Relaxed structures: amorphous C at 2.484 g/cm³

A learned potential made each cell by melting and quenching, and DFT then relaxed it at 0 K.

A cell of the glass, at a fixed density (C100), relaxed in r2SCAN+rVV10:
100
Lattice="9.2945 0 0 0 9.2945 0 0 0 9.2945" pbc="T T T"
C 5.84 5.572 0.223
C 4.567 6.13 0.189
C 1.776 1.229 0.26
C 0.007 8.831 0.266
C 1.306 4.516 0.431
C 6.623 8.25 0.426
C 8.103 5.027 0.603
C 0.779 6.605 0.673
C 7.183 0.293 0.805
C 8.493 0.592 0.837
C 4.166 7.422 0.829
C 5.163 8.415 0.806
C 2.307 3.741 0.911
C 7.017 5.933 0.978
C 0.195 5.233 1.124
C 5 0.402 1.405
C 1.194 1.823 1.448
C 7.188 7.225 1.431
C 0.282 7.804 1.405
C 6.25 1.058 1.478
C 9.094 1.621 1.618
C 2.98 7.81 1.572
C 1.662 7.153 1.755
C 3.874 0.751 2.106
C 2.129 2.853 2.142
C 6.721 2.019 2.318
C 8.143 2.318 2.424
C 8.348 7.55 2.365
C 3.014 8.973 2.372
C 0.272 5.361 2.658
C 3.439 2.015 2.783
C 1.531 6.147 2.803
C 5.964 2.884 3.129
C 8.494 6.301 3.095
C 4.55 3.02 3.275
C 8.279 3.381 3.294
C 2.208 0.04 3.524
C 1.658 3.479 3.532
C 0.236 4.16 3.596
C 6.941 3.796 3.671
C 2.483 5.836 3.658
C 8.001 8.427 3.653
C 2.498 1.361 3.836
C 4.174 4.235 3.839
C 5.149 5.299 4.04
C 6.53 5.055 4.093
C 2.724 4.508 4.22
C 1.071 8.681 4.184
C 8.996 9.241 4.212
C 7.583 6.148 4.278
C 3.32 6.817 4.282
C 1.698 2.319 4.429
C 4.646 6.611 4.359
C 7.055 7.563 4.672
C 0.155 4.744 5.008
C 5.475 7.487 5.193
C 1.13 7.725 5.151
C 8.763 5.876 5.277
C 8.746 0.711 5.456
C 2.568 7.317 5.508
C 1.206 2.572 5.793
C 2.507 4.65 5.841
C 4.68 8.668 5.79
C 1.034 4.121 5.998
C 9.202 7.204 6.033
C 7.717 7.835 6.009
C 7.731 0.005 6.094
C 9.139 1.916 6.069
C 3.299 8.502 6.075
C 2.857 6.081 6.43
C 5.31 0.367 6.525
C 6.676 0.725 6.5
C 2.518 2.454 6.647
C 5.54 6.802 6.615
C 3.131 3.654 6.77
C 8.174 2.561 6.936
C 6.886 2.012 6.993
C 4.345 6.167 7.005
C 2.623 9.263 7.036
C 6.787 7.297 7.147
C 4.652 1.403 7.205
C 0.47 4.284 7.389
C 3.178 1.333 7.457
C 5.598 2.413 7.488
C 0.438 7.587 7.555
C 1.461 8.833 7.689
C 8.577 3.692 7.751
C 2.392 5.95 7.926
C 5.321 3.64 8.082
C 3.872 4.018 8.096
C 1.248 5.063 8.308
C 3.811 5.57 8.32
C 7.285 7.806 8.386
C 8.619 8.116 8.418
C 1.132 6.567 8.482
C 6.247 4.434 8.689
C 7.705 4.253 8.819
C 1.181 0.138 8.924
C 2.838 1.869 8.854
C 3.152 3.164 9.148

A cell of the glass, at a fixed density (C100), relaxed in r2SCAN+rVV10:
100
Lattice="9.2945 0 0 0 9.2945 0 0 0 9.2945" pbc="T T T"
C 8.582 1.068 0.125
C 4.009 4.759 0.068
C 1.961 6.085 0.125
C 8.272 6.073 0.265
C 0.67 8.133 0.423
C 6.21 7.373 0.501
C 9.122 4.953 0.706
C 6.42 2.809 0.923
C 4.246 1.346 1.034
C 7.048 6.302 0.976
C 4.874 7.886 1.004
C 2.047 2.892 1.259
C 1.277 5.446 1.266
C 8.587 1.562 1.409
C 5.494 1.843 1.478
C 3.677 4.482 1.536
C 7.769 2.818 1.708
C 2.184 4.3 1.692
C 8.294 4.386 1.874
C 6.946 5.201 1.852
C 0.586 7.785 1.865
C 3.167 0.812 2.025
C 2.295 1.974 2.277
C 4.492 8.182 2.283
C 0.944 6.477 2.36
C 9.002 0.839 2.547
C 4.602 4.158 2.607
C 6.011 4.481 2.592
C 6.135 1.452 2.681
C 0.344 8.884 2.745
C 3.235 8.881 2.692
C 7.246 2.377 3.039
C 6.267 0.254 3.331
C 8.804 4.801 3.297
C 5.518 8.371 3.291
C 8.289 1.459 3.75
C 2.18 2.337 3.745
C 6.729 3.706 3.689
C 0.53 5.728 3.674
C 4.477 3.269 3.83
C 2.427 8.25 3.885
C 0.95 8.563 4.049
C 7.453 0.268 4.094
C 7.922 4.332 4.26
C 3.427 2.523 4.358
C 5.633 7.55 4.365
C 5.689 3.265 4.606
C 4.433 6.805 4.717
C 3.026 7.201 4.664
C 9.133 1.967 4.844
C 1.174 2.254 4.763
C 7.88 8.514 4.85
C 0.812 5.802 5.146
C 0.048 8.464 5.132
C 6.825 7.588 5.197
C 4.774 5.784 5.532
C 8.144 4.355 5.631
C 3.644 1.88 5.681
C 6.214 2.653 5.752
C 2.051 6.548 5.777
C 4.583 0.859 6.032
C 9.257 5.09 6.087
C 1.601 2.531 6.153
C 5.844 1.373 6.257
C 8.645 2.157 6.252
C 6.846 6.785 6.347
C 7.481 3.179 6.414
C 5.965 5.711 6.354
C 1.787 7.82 6.504
C 0.551 8.443 6.484
C 4.055 5.176 6.599
C 2.833 2.195 6.729
C 4.051 9.155 6.922
C 6.75 0.559 7.026
C 0.573 2.672 6.984
C 8.213 0.965 7.131
C 2.87 5.574 7.104
C 2.914 8.427 7.189
C 5.233 4.883 7.324
C 9.233 9.214 7.513
C 9.167 5.209 7.604
C 7.481 7.118 7.629
C 7.275 2.986 8.026
C 6.13 9.067 7.979
C 2.98 1.964 8.225
C 8.361 6.248 8.185
C 4.704 0.014 8.251
C 0.863 3.122 8.335
C 7.982 1.769 8.363
C 6.661 7.894 8.541
C 0.124 4.305 8.637
C 5.236 4.378 8.63
C 2.927 5.413 8.585
C 2.883 8.047 8.553
C 4.016 1.302 8.87
C 6.311 3.482 8.942
C 0.048 9.191 8.948
C 1.974 2.65 9.05
C 1.73 7.378 9.121
C 4.068 8.306 9.16

A cell of the glass, at a fixed density (C100), relaxed in r2SCAN+rVV10:
100
Lattice="9.2945 0 0 0 9.2945 0 0 0 9.2945" pbc="T T T"
C 8.947 0.527 0.063
C 6.808 6.524 0.217
C 1.856 2.006 0.305
C 4.241 8.913 0.319
C 2.542 7.155 0.546
C 3.692 4.376 0.707
C 8.226 4.403 0.704
C 8.131 8.816 0.651
C 7.195 3.546 0.897
C 4.787 5.23 0.933
C 3.748 7.712 0.925
C 0.612 5.898 0.956
C 5.137 1.733 1.105
C 4.567 0.513 1.335
C 7.722 6.674 1.371
C 8.597 5.555 1.473
C 1.599 6.652 1.517
C 2.194 2.463 1.576
C 2.839 3.762 1.685
C 8.14 7.985 1.738
C 4.497 7.25 2.12
C 5.001 5.932 2.216
C 5.387 2.499 2.343
C 6.735 3.269 2.305
C 7.737 2.166 2.709
C 4.458 0.297 2.815
C 2.072 1.549 2.772
C 3.298 4.14 2.985
C 1.453 6.854 2.995
C 8.677 8.356 3.035
C 7.13 0.993 3.062
C 4.744 8.147 3.14
C 9.051 2.602 3.16
C 4.327 3.231 3.164
C 5.675 1.271 3.256
C 6.806 4.464 3.267
C 5.916 5.573 3.272
C 3.127 0.795 3.381
C 0.943 1.851 3.541
C 0.488 7.75 3.607
C 7.903 9.253 3.78
C 2.794 4.95 4.028
C 1.993 6.12 4.03
C 8.867 3.534 4.172
C 7.817 4.507 4.218
C 4.484 2.787 4.449
C 5.041 7.503 4.366
C 5.897 6.373 4.461
C 5.465 1.832 4.557
C 3.034 0.587 4.774
C 1.058 1.948 4.959
C 0.754 7.919 4.988
C 8.089 0.077 5.169
C 3.249 4.578 5.308
C 7.94 5.46 5.289
C 0.234 3.064 5.358
C 1.693 6.809 5.398
C 4.217 7.833 5.422
C 2.049 1.198 5.537
C 3.816 3.347 5.467
C 6.8 6.237 5.621
C 3.788 9.091 5.676
C 6.095 1.625 5.756
C 9.23 8.747 5.763
C 7.34 1 5.991
C 3.19 6.957 6.108
C 9.118 5.229 6.159
C 3.597 5.555 6.261
C 9.282 3.792 6.498
C 0.934 6.001 6.513
C 5.262 1.884 6.839
C 4.054 2.781 6.758
C 2.306 0.954 6.97
C 6.496 6.612 7.1
C 3.391 9.097 7.146
C 0.168 9.183 7.122
C 4.502 5.18 7.192
C 7.699 1.28 7.288
C 2.885 2.161 7.404
C 2.957 7.698 7.365
C 1.152 0.613 7.718
C 4.353 3.873 7.689
C 8.753 3.489 7.784
C 5.498 5.937 7.791
C 1.406 6.006 7.901
C 8.353 0.186 8.008
C 7.707 2.554 7.984
C 5.271 1.153 8.102
C 4.342 0.139 8.27
C 7.232 7.159 8.276
C 2.298 7.045 8.381
C 2.674 2.645 8.627
C 7.696 8.371 8.643
C 3.61 3.688 8.814
C 8.975 4.392 8.81
C 0.674 5.388 8.905
C 0.946 1.034 9.093
C 6.9 2.705 9.117
C 5.785 1.863 9.204
C 5.673 5.779 9.232
